Relaxed surfaces of NaMgFeS3O12 (R3c)

Miller indices refer to the conventional cell with roughly a = 8.6 Å, c = 22.2 Å. A slab's termination, or an adsorbate's site, needn't be the most stable one. Unless it was free, the lattice is the bulk crystal's, which may come from another functional.

A (11-26) slab (6 Fe, 6 Mg, 6 Na, 72 O and 18 S atoms), relaxed in r2SCAN+U with the first 58 atoms held:
108
Lattice="12.2643 0 0 -5.9725 13.5675 0 0 0 24.774" pbc="T T F"
S 3.378 4.492 9.12
S 1.592 8.466 9.149
O -2.123 12.518 9.086
O 10.494 1.711 9.29
O 6.378 11.035 9.395
Mg -3.953 11.757 9.367
Mg 2.18 11.757 9.367
S -0.87 13.142 9.462
O 4.009 10.984 9.611
O 8.751 0.077 9.657
Na 0.324 2.842 9.746
Na 6.456 2.842 9.746
O 4.195 5.571 9.741
S 7.724 6.128 9.948
O 2.856 8.189 9.885
Fe -1.442 7.463 10.036
Fe 4.69 7.463 10.036
O 2.464 3.913 10.107
O 0.501 8.11 10.1
S 9.511 1.154 10.262
S 5.263 10.72 10.29
O 8.988 6.797 10.361
O 6.634 6.991 10.483
O 7.63 4.798 10.555
O 8.597 2.215 10.687
O 5.346 9.289 10.697
O -4.484 13.147 10.706
O -3.353 10.442 10.752
O -0.751 13.308 10.937
O 1.648 11.478 11.276
O 10.327 0.68 11.413
O -1.611 8.926 11.462
O 1.498 1.79 11.584
O 5.381 11.493 11.557
O 0.246 4.247 11.716
O -0.786 6.425 11.676
S 1.592 0.368 11.918
O 10.142 4.419 11.855
S -2.594 9.961 11.889
Mg 2.18 3.659 12.136
Mg 8.312 3.659 12.136
O 4.521 7.18 12.059
O 6.378 2.937 12.164
S -0.87 5.044 12.231
O 4.009 2.886 12.38
O 2.779 5.546 12.426
Na 0.483 8.311 12.515
Na 6.616 8.311 12.515
O -1.778 11.041 12.509
O 2.856 0.091 12.654
S 1.752 11.597 12.717
Fe -1.283 12.933 12.805
Fe 4.849 12.933 12.805
O 0.501 0.012 12.869
O -3.508 9.383 12.876
S 3.538 6.623 13.03
S 5.263 2.622 13.059
O 3.016 12.266 13.13
O 5.164 8.737 5.871
O 6.18 6.565 6.214
O 3.782 6.787 6.228
O -1.981 9.756 6.336
O 0.042 5.93 6.409
O -2.342 5.734 6.598
S 5.049 7.461 6.558
Mg 8.107 6.485 6.746
Mg 1.96 6.264 6.784
O 8.387 8.38 6.987
S -1.057 5.468 7.298
S -2.89 9.407 7.407
Na 6.387 9.844 7.376
O -0.894 4.098 7.696
Na -0.388 10.534 7.703
O -3.73 10.582 7.784
O 1.468 7.745 7.898
O 2.509 5.017 8.054
O 5.113 7.772 8.054
O 7.615 5.973 8.51
O -1.039 6.334 8.549
O 4.328 3.528 8.612
O -2.103 8.954 8.595
O 1.525 9.901 8.806
O 5.285 0.878 8.868
O 0.221 12.218 8.991
O 0.616 12.474 13.21
O 1.645 10.296 13.342
O 5.3 1.189 13.462
O 9.111 2.273 13.524
O 2.673 7.638 13.567
O 7.827 4.887 13.685
O -0.762 5.258 13.703
O 4.496 6.143 14.112
O 1.798 3.561 14.186
O 10.549 0.484 14.335
O 5.381 3.351 14.354
S 9.715 1.68 14.708
O 7.933 7.026 14.804
S 7.93 5.599 14.96
O 10.824 2.66 15.19
Fe -1.233 4.464 15.372
Fe 4.87 4.832 15.359
S 1.825 3.736 15.636
O 9.194 5.121 15.68
O 8.837 1.401 15.791
O 6.745 5.187 15.843
O 0.607 4.598 16.022
O 3.065 4.595 15.987
O 1.851 2.538 16.404

A (11-26) slab (6 Fe, 6 Mg, 6 Na, 72 O and 18 S atoms), relaxed in r2SCAN+U with the first 29 atoms held:
108
Lattice="12.2643 0 0 -5.9725 13.5675 0 0 0 24.774" pbc="T T F"
O 5.164 8.737 5.87
O 6.18 6.565 6.213
O 3.782 6.787 6.228
O -1.981 9.756 6.336
O 0.042 5.93 6.408
O -2.342 5.734 6.597
S 5.049 7.461 6.558
Mg 8.107 6.485 6.745
Mg 1.96 6.264 6.783
O 8.387 8.38 6.987
S -1.057 5.468 7.297
S -2.89 9.407 7.407
Na 6.387 9.844 7.376
O -0.894 4.098 7.696
Na -0.388 10.534 7.703
O -3.73 10.582 7.784
O 1.468 7.745 7.898
O 2.509 5.017 8.054
O 5.113 7.772 8.053
O 7.615 5.973 8.509
O -1.039 6.334 8.549
O 4.328 3.528 8.612
O -2.103 8.954 8.594
O 1.525 9.901 8.805
O 5.285 0.878 8.868
O 0.221 12.218 8.991
S 3.378 4.492 9.12
S 1.592 8.466 9.149
O -2.123 12.518 9.086
O 10.263 1.663 9.048
O 6.326 11.219 9.303
O 3.95 10.993 9.422
S -0.847 13.143 9.43
Mg -3.925 11.709 9.493
Na -0.087 2.961 9.594
O 4.145 5.635 9.74
Mg 2.055 11.651 9.71
O 2.721 13.502 9.726
Na 6.153 2.764 9.808
O 2.823 8.165 9.892
S 7.704 6.083 9.966
Fe 4.709 7.445 9.97
Fe -1.506 7.526 9.98
S 9.428 1.146 10.104
O 2.475 3.925 10.139
O 0.464 8.149 10.057
S 5.198 10.759 10.146
O 8.972 6.749 10.367
O 5.394 9.316 10.407
O 6.629 6.977 10.475
O -4.508 13.297 10.515
O 8.459 2.139 10.604
O 7.574 4.764 10.583
O -3.418 10.498 10.914
O -0.719 13.257 10.929
O 10.37 0.806 11.26
O -1.617 8.965 11.399
O -0.805 6.375 11.483
O 1.486 11.02 11.476
O 5.193 11.44 11.459
O 10.168 4.31 11.591
O 0.287 4.254 11.743
O 1.384 1.721 11.809
S 1.52 0.268 11.88
O 4.487 7.358 11.984
S -2.643 9.887 11.997
O 4.032 2.597 12.111
Mg 8.332 3.489 12.14
Mg 2.229 3.568 12.139
S -0.916 5.018 12.06
O 6.406 2.658 12.305
O 3.36 5.261 12.516
Na 0.824 8.614 12.455
Fe 4.73 13.057 12.549
O -3.185 13.426 12.546
O -1.828 10.937 12.703
Fe -1.281 12.817 12.658
O -5.552 13.27 12.707
Na 6.921 7.823 12.899
O -3.489 9.189 12.928
S 1.695 11.484 12.88
O 2.911 12.35 12.91
S 5.156 2.359 13
S 3.675 6.604 12.98
O 0.539 12.348 13.27
O 2.529 7.355 13.413
O 5.137 0.979 13.53
O 9.16 2.282 13.513
O 7.863 4.889 13.547
O -1.008 5.268 13.54
O 1.804 10.344 13.752
O 1.806 3.496 14.135
O 4.698 6.447 14.129
O 10.572 0.452 14.216
O 5.045 3.219 14.229
S 9.797 1.652 14.667
O 7.932 6.912 14.847
S 7.938 5.473 14.894
O 10.933 2.608 15.117
Fe 4.855 4.842 15.124
Fe -1.214 4.437 15.221
S 1.844 3.837 15.556
O 9.172 4.954 15.606
O 6.731 4.985 15.692
O 8.944 1.371 15.768
O 0.602 4.699 15.847
O 3.05 4.775 15.779
O 1.915 2.738 16.455

A (11-26) slab (6 Fe, 6 Mg, 6 Na, 72 O and 18 S atoms), relaxed in r2SCAN+U with the first 24 atoms held:
108
Lattice="12.2643 0 0 -5.9725 13.5675 0 0 0 24.774" pbc="T T F"
O 1.851 2.538 5.87
O 0.607 4.598 6.253
O 3.065 4.595 6.287
O 6.745 5.187 6.432
O 8.837 1.401 6.484
S 1.825 3.736 6.638
O 9.194 5.121 6.594
Fe -1.233 4.464 6.903
Fe 4.87 4.832 6.916
O 10.824 2.66 7.084
S 7.93 5.599 7.315
O 7.933 7.026 7.47
S 9.715 1.68 7.566
O 10.549 0.484 7.94
O 5.381 3.351 7.92
O 1.798 3.561 8.089
O 4.496 6.143 8.163
O 7.827 4.887 8.589
O -0.762 5.258 8.571
O 2.673 7.638 8.708
O 5.3 1.189 8.813
O 9.111 2.273 8.75
O 1.645 10.296 8.933
O 0.616 12.474 9.064
O 2.994 12.301 9.056
S 5.267 2.598 9.218
O -3.495 9.448 9.202
S 3.57 6.665 9.261
O -1.735 11.104 9.445
Na 7.037 7.953 9.468
S 1.752 11.609 9.507
O 2.851 -0.001 9.55
Fe -1.188 12.993 9.619
Fe 4.742 13.065 9.604
O -5.495 13.209 9.648
Na 0.697 8.415 9.702
O 4.047 2.936 9.916
O 2.897 5.541 9.879
O 6.422 2.899 10.058
Mg 8.367 3.576 10.058
Mg 2.166 3.658 10.062
S -0.868 5.129 10.071
S -2.594 10.083 10.129
O 1.36 1.802 10.245
O 4.537 7.293 10.225
S 1.608 0.368 10.293
O 10.144 4.501 10.441
O 0.264 4.353 10.573
O -0.783 6.521 10.593
O -1.619 9.074 10.686
O 4.999 11.379 10.675
O 10.298 0.719 10.938
O 1.728 11.553 10.975
O -3.311 10.708 11.241
O 7.577 4.897 11.409
O -0.778 13.296 11.43
O 8.577 2.252 11.652
O 8.886 6.936 11.712
O -4.219 13.534 11.703
O 6.531 6.984 11.915
O 5.464 9.403 11.934
S 5.217 10.867 12.042
O 2.498 3.826 12.092
Fe -1.554 7.693 12.144
S 9.594 1.305 12.153
S 7.713 6.128 12.17
Fe 4.577 7.563 12.238
O 0.447 8.412 12.175
O 2.824 8.619 12.165
Na 6.327 2.859 12.469
O 3.456 6.011 12.582
O 6.397 11.467 12.685
Mg -3.841 11.878 12.678
Na 0.189 3.248 12.812
Mg 2.207 11.946 12.776
O 8.91 0.213 12.86
O 4.06 11.124 12.91
S -0.827 13.302 12.94
O 10.602 1.935 12.964
S 1.621 8.754 13.016
S 3.298 4.583 13.069
O 4.602 4.024 13.315
O 5.113 1.099 13.392
O -2.214 9.121 13.433
O -1.993 12.497 13.371
O 0.379 12.586 13.43
O 1.487 10.145 13.497
O 7.841 5.781 13.585
O -1.136 6.526 13.612
O 5.046 7.78 14.164
O 1.693 7.893 14.19
O 2.46 4.658 14.299
O -3.861 10.671 14.285
O -0.979 4.313 14.52
Na -0.489 10.772 14.522
S -3.031 9.491 14.639
Na 6.192 9.921 14.663
S -1.088 5.703 14.888
O 8.253 8.426 14.958
Mg 2.01 6.298 15.223
Mg 8.082 6.535 15.333
S 5.041 7.423 15.644
O -2.317 5.998 15.663
O 0.081 6.155 15.677
O -2.134 9.776 15.737
O 6.184 6.511 15.9
O 3.786 6.724 15.972
O 5.19 8.675 16.358

A (11-26) slab with CO added as an adsorbate (1 C, 6 Fe, 6 Mg, 6 Na, 73 O and 18 S atoms), relaxed in r2SCAN+U with the first 24 atoms held:
110
Lattice="12.2643 0 0 -5.9725 13.5675 0 0 0 24.774" pbc="T T F"
O 1.851 2.538 5.87
O 0.607 4.598 6.253
O 3.065 4.595 6.287
O 6.745 5.187 6.432
O 8.837 1.401 6.484
S 1.825 3.736 6.638
O 9.194 5.121 6.594
Fe -1.233 4.464 6.903
Fe 4.87 4.832 6.916
O 10.824 2.66 7.084
S 7.93 5.599 7.315
O 7.933 7.026 7.47
S 9.715 1.68 7.566
O 10.549 0.484 7.94
O 5.381 3.351 7.92
O 1.798 3.561 8.089
O 4.496 6.143 8.163
O 7.827 4.887 8.589
O -0.762 5.258 8.571
O 2.673 7.638 8.708
O 5.3 1.189 8.813
O 9.111 2.273 8.75
O 1.645 10.296 8.933
O 0.616 12.474 9.064
O 2.993 12.3 9.023
S 5.269 2.598 9.219
O -3.582 9.504 9.19
S 3.575 6.669 9.261
O -1.765 11.106 9.355
Na 7.017 7.952 9.463
S 1.758 11.612 9.498
O 2.845 0.024 9.568
Fe -1.198 12.985 9.602
Fe 4.735 13.06 9.597
Na 0.679 8.419 9.667
O -5.5 13.228 9.675
O 4.05 2.94 9.918
O 2.904 5.548 9.889
O 6.427 2.893 10.056
Mg 8.367 3.584 10.062
Mg 2.172 3.67 10.064
S -0.872 5.136 10.07
S -2.628 10.115 10.08
O 4.554 7.293 10.22
S 1.604 0.389 10.314
O 1.351 1.824 10.264
O 10.143 4.506 10.444
O 0.265 4.369 10.575
O -0.796 6.533 10.582
O -1.67 9.077 10.61
O 4.996 11.363 10.628
O 10.241 0.676 10.945
O 1.754 11.569 10.965
O -3.279 10.777 11.209
O 7.544 4.927 11.386
O -0.807 13.177 11.428
O 8.593 2.277 11.673
O 8.842 6.967 11.707
O -4.219 13.563 11.725
O 5.465 9.398 11.894
S 5.218 10.861 11.999
O 2.487 3.839 12.1
O 6.502 6.963 12.078
Fe -1.588 7.722 12.1
O 0.407 8.482 12.115
O 2.791 8.599 12.094
S 9.574 1.289 12.166
S 7.711 6.117 12.207
Fe 4.556 7.573 12.235
Na 6.368 2.851 12.471
O 3.483 6.001 12.604
O 6.398 11.466 12.635
Na 0.196 3.183 12.741
Mg -3.844 11.889 12.676
Mg 2.202 11.934 12.777
O 8.851 0.225 12.878
O 4.065 11.125 12.87
S -0.834 13.262 12.935
O 10.613 1.876 12.971
S 1.599 8.747 12.96
S 3.324 4.566 13.07
O 5.148 1.076 13.328
O 4.625 3.987 13.269
O -2.228 9.181 13.367
O -2.015 12.508 13.415
O 0.359 12.532 13.438
O 1.513 10.123 13.494
O 7.945 5.705 13.59
O -1.144 6.61 13.599
O 1.641 7.839 14.097
O 4.864 7.949 14.171
O 2.529 4.633 14.326
O -3.889 10.672 14.283
O -0.961 4.343 14.369
Na -0.517 10.697 14.49
S -3.072 9.467 14.579
Na 6.162 9.931 14.638
S -1.083 5.708 14.819
O 8.211 8.382 14.8
Mg 2.003 6.29 15.18
Mg 8.064 6.513 15.363
O -2.304 5.948 15.619
O 0.086 6.121 15.631
S 4.989 7.448 15.602
O 6.067 6.437 15.659
O -2.194 9.679 15.711
O 3.712 6.825 16.001
O 5.312 8.618 16.401
C 8.191 7.115 17.674
O 8.25 7.497 18.726

A (11-26) slab with CO added as an adsorbate (1 C, 6 Fe, 6 Mg, 6 Na, 73 O and 18 S atoms), relaxed in r2SCAN+U with the first 24 atoms held:
110
Lattice="12.2643 0 0 -5.9725 13.5675 0 0 0 24.774" pbc="T T F"
O 1.851 2.538 5.87
O 0.607 4.598 6.253
O 3.065 4.595 6.287
O 6.745 5.187 6.432
O 8.837 1.401 6.484
S 1.825 3.736 6.638
O 9.194 5.121 6.594
Fe -1.233 4.464 6.903
Fe 4.87 4.832 6.916
O 10.824 2.66 7.084
S 7.93 5.599 7.315
O 7.933 7.026 7.47
S 9.715 1.68 7.566
O 10.549 0.484 7.94
O 5.381 3.351 7.92
O 1.798 3.561 8.089
O 4.496 6.143 8.163
O 7.827 4.887 8.589
O -0.762 5.258 8.571
O 2.673 7.638 8.708
O 5.3 1.189 8.813
O 9.111 2.273 8.75
O 1.645 10.296 8.933
O 0.616 12.474 9.064
O 2.993 12.303 9.044
S 5.267 2.598 9.218
S 3.571 6.666 9.26
O -3.448 9.391 9.252
O -1.721 11.085 9.44
Na 7.045 7.945 9.47
S 1.754 11.61 9.504
O -3.123 13.552 9.524
Fe -1.19 12.985 9.611
Fe 4.739 13.06 9.604
Na 0.724 8.416 9.746
O -5.495 13.193 9.661
O 4.047 2.936 9.918
O 2.899 5.541 9.878
O 6.421 2.902 10.058
Mg 8.368 3.576 10.056
Mg 2.166 3.657 10.064
S -0.867 5.128 10.07
O 1.364 1.796 10.213
O 4.536 7.303 10.22
S -2.553 10.066 10.156
S 1.616 0.364 10.279
O 10.145 4.502 10.441
O 0.264 4.352 10.573
O -0.781 6.522 10.589
O -1.556 9.092 10.738
O 4.985 11.352 10.655
O 10.289 0.69 10.957
O 1.738 11.56 10.972
O -3.273 10.706 11.257
O 7.595 4.897 11.417
O -0.8 13.253 11.431
O 8.568 2.241 11.642
O 8.893 6.95 11.7
O -4.187 13.549 11.691
O 6.54 6.997 11.854
O 5.484 9.414 11.973
S 5.219 10.879 12.034
O 2.488 3.822 12.1
S 9.582 1.3 12.159
S 7.716 6.145 12.151
Fe 4.59 7.554 12.234
Fe -1.537 7.668 12.159
O 2.845 8.606 12.182
O 0.478 8.315 12.263
Na 6.308 2.882 12.465
O 3.501 5.986 12.541
O 6.396 11.51 12.652
Mg -3.834 11.89 12.669
Na 0.169 3.288 12.83
Mg 2.207 11.937 12.779
O 8.898 0.22 12.884
O 4.065 11.143 12.903
S -0.826 13.289 12.939
O 10.59 1.947 12.96
S 3.284 4.589 13.075
S 1.661 8.715 13.067
O 5.144 1.092 13.372
O 4.563 3.996 13.374
O -2 12.512 13.4
O 0.374 12.559 13.424
O -2.16 9.081 13.489
O 1.496 10.117 13.511
O 7.806 5.827 13.575
O -1.235 6.38 13.558
O 5.103 7.716 14.157
O -3.861 10.639 14.235
O 2.419 4.721 14.279
O 1.808 7.883 14.253
Na -0.476 10.751 14.521
Na 6.21 9.887 14.591
O -0.879 4.282 14.653
S -3.017 9.494 14.654
S -1.109 5.684 14.901
O 8.282 8.426 14.998
Mg 8.08 6.535 15.332
Mg 1.999 6.279 15.364
O 0.008 6.303 15.643
S 5.077 7.426 15.649
O -2.357 5.929 15.663
O -2.149 9.842 15.757
O 6.218 6.526 15.958
O 3.828 6.734 16.003
O 5.215 8.706 16.316
C 1.971 4.928 17.343
O 1.967 4.215 18.209

A (11-26) slab with CO added as an adsorbate (1 C, 6 Fe, 6 Mg, 6 Na, 73 O and 18 S atoms), relaxed in r2SCAN+U with the first 29 atoms held:
110
Lattice="12.2643 0 0 -5.9725 13.5675 0 0 0 24.774" pbc="T T F"
O 5.164 8.737 5.87
O 6.18 6.565 6.213
O 3.782 6.787 6.228
O -1.981 9.756 6.336
O 0.042 5.93 6.408
O -2.342 5.734 6.597
S 5.049 7.461 6.558
Mg 8.107 6.485 6.745
Mg 1.96 6.264 6.783
O 8.387 8.38 6.987
S -1.057 5.468 7.297
S -2.89 9.407 7.407
Na 6.387 9.844 7.376
O -0.894 4.098 7.696
Na -0.388 10.534 7.703
O -3.73 10.582 7.784
O 1.468 7.745 7.898
O 2.509 5.017 8.054
O 5.113 7.772 8.053
O 7.615 5.973 8.509
O -1.039 6.334 8.549
O 4.328 3.528 8.612
O -2.103 8.954 8.594
O 1.525 9.901 8.805
O 5.285 0.878 8.868
O 0.221 12.218 8.991
S 3.378 4.492 9.12
S 1.592 8.466 9.149
O -2.123 12.518 9.086
O 10.277 1.655 9.033
O 6.32 11.233 9.286
O 3.946 11.001 9.439
S -0.848 13.145 9.445
Mg -3.921 11.72 9.482
Na -0.072 2.952 9.592
O 4.145 5.636 9.742
Mg 2.046 11.659 9.706
O 2.724 13.508 9.722
Na 6.177 2.765 9.766
O 2.824 8.166 9.891
S 7.705 6.086 9.965
Fe 4.708 7.448 9.966
Fe -1.508 7.525 9.971
S 9.438 1.149 10.091
O 2.472 3.928 10.136
O 0.466 8.147 10.058
S 5.205 10.765 10.141
O 8.969 6.755 10.366
O 5.407 9.32 10.392
O 6.626 6.976 10.475
O -4.519 13.306 10.504
O 8.478 2.15 10.59
O 7.581 4.769 10.581
O -3.446 10.473 10.886
O -0.734 13.242 10.943
O 10.38 0.809 11.248
O -1.639 8.943 11.374
O -0.804 6.387 11.493
O 1.494 11.013 11.476
O 5.221 11.438 11.46
O 10.179 4.317 11.583
O 0.296 4.27 11.742
O 1.37 1.746 11.777
S 1.516 0.294 11.861
O 4.487 7.376 11.98
S -2.655 9.88 11.965
O 4.037 2.64 12.086
Mg 8.347 3.51 12.121
Mg 2.23 3.586 12.131
S -0.908 5.027 12.059
O 6.411 2.751 12.239
Na 0.827 8.625 12.428
O 3.344 5.291 12.521
Fe 4.742 13.059 12.534
O -3.185 13.475 12.527
O -1.818 10.929 12.633
Fe -1.284 12.829 12.728
O -5.548 13.298 12.703
Na 6.933 7.82 12.868
O -3.491 9.2 12.922
S 1.713 11.483 12.874
O 2.935 12.34 12.893
S 5.181 2.423 12.951
S 3.669 6.633 12.979
O 0.571 12.361 13.267
O 2.528 7.392 13.411
O 5.208 1.048 13.478
O 9.163 2.297 13.503
O 7.878 4.906 13.547
O -1.005 5.264 13.542
O 1.815 10.348 13.754
O 1.82 3.492 14.129
O 4.69 6.478 14.131
O 10.566 0.457 14.205
O 5.071 3.278 14.187
S 9.787 1.652 14.656
O 7.954 6.931 14.846
S 7.952 5.492 14.893
C -1.863 12.522 15.004
O 10.918 2.603 15.132
Fe 4.864 4.874 15.115
Fe -1.211 4.431 15.219
S 1.859 3.83 15.55
O 9.18 4.966 15.61
O 8.92 1.364 15.745
O 6.739 5.013 15.689
O 3.057 4.776 15.777
O 0.61 4.678 15.85
O -2.139 12.378 16.08
O 1.943 2.724 16.442

A (11-26) slab with CO added as an adsorbate (1 C, 6 Fe, 6 Mg, 6 Na, 73 O and 18 S atoms), relaxed in r2SCAN+U with the first 29 atoms held:
110
Lattice="12.2643 0 0 -5.9725 13.5675 0 0 0 24.774" pbc="T T F"
O 5.164 8.737 5.87
O 6.18 6.565 6.213
O 3.782 6.787 6.228
O -1.981 9.756 6.336
O 0.042 5.93 6.408
O -2.342 5.734 6.597
S 5.049 7.461 6.558
Mg 8.107 6.485 6.745
Mg 1.96 6.264 6.783
O 8.387 8.38 6.987
S -1.057 5.468 7.297
S -2.89 9.407 7.407
Na 6.387 9.844 7.376
O -0.894 4.098 7.696
Na -0.388 10.534 7.703
O -3.73 10.582 7.784
O 1.468 7.745 7.898
O 2.509 5.017 8.054
O 5.113 7.772 8.053
O 7.615 5.973 8.509
O -1.039 6.334 8.549
O 4.328 3.528 8.612
O -2.103 8.954 8.594
O 1.525 9.901 8.805
O 5.285 0.878 8.868
O 0.221 12.218 8.991
S 3.378 4.492 9.12
S 1.592 8.466 9.149
O -2.123 12.518 9.086
O 10.348 1.596 9.022
O 6.325 11.206 9.304
S -0.847 13.143 9.429
O 3.951 10.987 9.487
Mg -3.925 11.707 9.49
Na -0.061 2.979 9.621
O 4.148 5.632 9.741
Mg 2.052 11.649 9.717
O 2.735 13.499 9.705
Na 6.182 2.766 9.767
O 2.825 8.164 9.889
S 7.712 6.071 9.967
Fe 4.71 7.439 9.97
Fe -1.504 7.519 9.983
S 9.476 1.126 10.071
O 2.469 3.936 10.143
O 0.464 8.154 10.056
S 5.217 10.744 10.172
O 8.974 6.746 10.37
O 5.417 9.299 10.419
O 8.538 2.161 10.538
O 6.628 6.948 10.486
O -4.528 13.279 10.519
O 7.603 4.745 10.571
O -3.399 10.497 10.902
O -0.716 13.256 10.927
O 10.388 0.78 11.252
O -0.77 6.352 11.443
O -1.624 8.946 11.419
O 1.443 11.009 11.47
O 5.256 11.414 11.492
O 10.226 4.281 11.672
O 1.402 1.732 11.767
S 1.521 0.279 11.872
O 0.334 4.298 11.969
O 4.482 7.355 11.979
S -2.641 9.89 11.998
O 4.076 2.61 12.061
Mg 8.365 3.454 12.117
S -0.898 5.058 12.149
O 6.449 2.582 12.207
Mg 2.266 3.556 12.163
Na 0.797 8.595 12.458
Fe 4.739 13.036 12.543
O -3.183 13.435 12.535
O 3.373 5.258 12.558
O -1.817 10.939 12.697
Fe -1.276 12.818 12.652
O -5.552 13.315 12.721
S 5.205 2.349 12.936
Na 6.913 7.844 12.862
O -3.503 9.217 12.933
S 1.687 11.473 12.866
O 2.914 12.324 12.86
S 3.677 6.616 12.991
O 0.548 12.351 13.278
O 2.523 7.365 13.405
O 5.143 0.984 13.503
O 9.003 2.134 13.518
O 7.835 4.831 13.52
O -1.097 5.447 13.586
O 1.803 10.337 13.743
O 5.167 3.237 14.146
O 4.695 6.487 14.143
O 10.538 0.409 14.232
O 2.059 3.289 14.185
S 9.894 1.708 14.593
O -1.177 2.7 14.591
S 7.953 5.455 14.845
O 7.964 6.893 14.756
Fe 4.914 4.838 15.061
Fe -1.155 4.443 15.225
S 1.938 3.803 15.545
O 0.752 4.767 15.592
O 9.172 4.932 15.559
O 6.748 5.014 15.68
O 3.171 4.688 15.819
O 9.317 1.669 15.897
O 1.814 2.815 16.566
C -1.274 3.774 17.419
O -1.293 3.378 18.465

A (11-26) slab with H2O added as an adsorbate (6 Fe, 2 H, 6 Mg, 6 Na, 73 O and 18 S atoms), relaxed in r2SCAN+U with the first 24 atoms held:
111
Lattice="12.2643 0 0 -5.9725 13.5675 0 0 0 24.774" pbc="T T F"
O 1.851 2.538 5.87
O 0.607 4.598 6.253
O 3.065 4.595 6.287
O 6.745 5.187 6.432
O 8.837 1.401 6.484
S 1.825 3.736 6.638
O 9.194 5.121 6.594
Fe -1.233 4.464 6.903
Fe 4.87 4.832 6.916
O 10.824 2.66 7.084
S 7.93 5.599 7.315
O 7.933 7.026 7.47
S 9.715 1.68 7.566
O 10.549 0.484 7.94
O 5.381 3.351 7.92
O 1.798 3.561 8.089
O 4.496 6.143 8.163
O 7.827 4.887 8.589
O -0.762 5.258 8.571
O 2.673 7.638 8.708
O 5.3 1.189 8.813
O 9.111 2.273 8.75
O 1.645 10.296 8.933
O 0.616 12.474 9.064
O 2.996 12.305 9.068
S 5.263 2.598 9.216
O -3.18 9.233 9.247
S 3.565 6.659 9.258
Na 7.189 7.937 9.501
S 1.752 11.608 9.51
O -3.113 13.486 9.478
O -1.644 11.072 9.624
Fe -1.172 12.992 9.638
Fe 4.743 13.07 9.618
O -5.492 13.155 9.615
O 4.042 2.931 9.916
O 2.884 5.53 9.857
Na 0.81 8.414 9.866
O 6.412 2.907 10.064
Mg 2.154 3.633 10.061
Mg 8.355 3.571 10.064
S -0.872 5.113 10.065
S 1.63 0.307 10.24
O 1.398 1.74 10.187
O 4.522 7.293 10.224
S -2.457 9.981 10.242
O 10.131 4.503 10.432
O 0.247 4.32 10.568
O -0.771 6.505 10.598
O 4.967 11.373 10.718
O -1.439 9.101 10.936
O 10.348 0.739 10.961
O 1.721 11.554 10.978
O -3.36 10.535 11.257
O -0.757 13.392 11.437
O 7.596 4.874 11.471
O 8.545 2.211 11.625
O -4.173 13.461 11.642
O 8.902 6.934 11.656
O 6.55 7.006 11.797
O 5.464 9.41 12.013
O 2.477 3.793 12.078
S 7.716 6.159 12.144
O 2.811 8.587 12.15
S 5.199 10.875 12.089
S 9.598 1.322 12.155
Fe 4.583 7.54 12.23
Fe -1.523 7.551 12.218
Na 6.18 2.862 12.467
O 3.526 5.95 12.465
O 0.498 8.089 12.495
Mg -3.847 11.804 12.637
O 6.376 11.497 12.716
Mg 2.207 11.943 12.78
O 8.963 0.211 12.877
Na 0.1 3.476 12.919
S -0.837 13.289 12.942
O 10.566 2.026 12.961
O 4.041 11.121 12.959
S 3.223 4.599 13.061
S 1.701 8.684 13.133
O -1.98 12.414 13.299
O -1.324 6.024 13.447
O 1.435 10.106 13.445
O 0.384 12.588 13.417
O 5.045 1.053 13.479
O 4.46 3.983 13.482
O 7.8 5.924 13.58
O -2.18 8.83 13.651
O 2.275 4.822 14.182
O 5.122 7.598 14.156
O -3.849 10.523 14.175
O 2.059 8 14.368
Na -0.499 10.736 14.46
Na 6.203 9.81 14.629
S -3.018 9.435 14.745
S -1.099 5.719 14.92
O -0.667 4.333 15.018
O 8.265 8.449 15.252
Mg 1.951 6.325 15.411
Mg 8.062 6.532 15.373
O -0.072 6.638 15.436
O -2.367 5.945 15.646
S 5.059 7.323 15.654
O -2.134 9.921 15.779
O 6.218 6.458 15.995
O 3.835 6.591 15.999
O 5.15 8.616 16.306
H 0.822 4.425 16.581
O 1.565 4.953 16.922
H 2.292 4.338 17.067
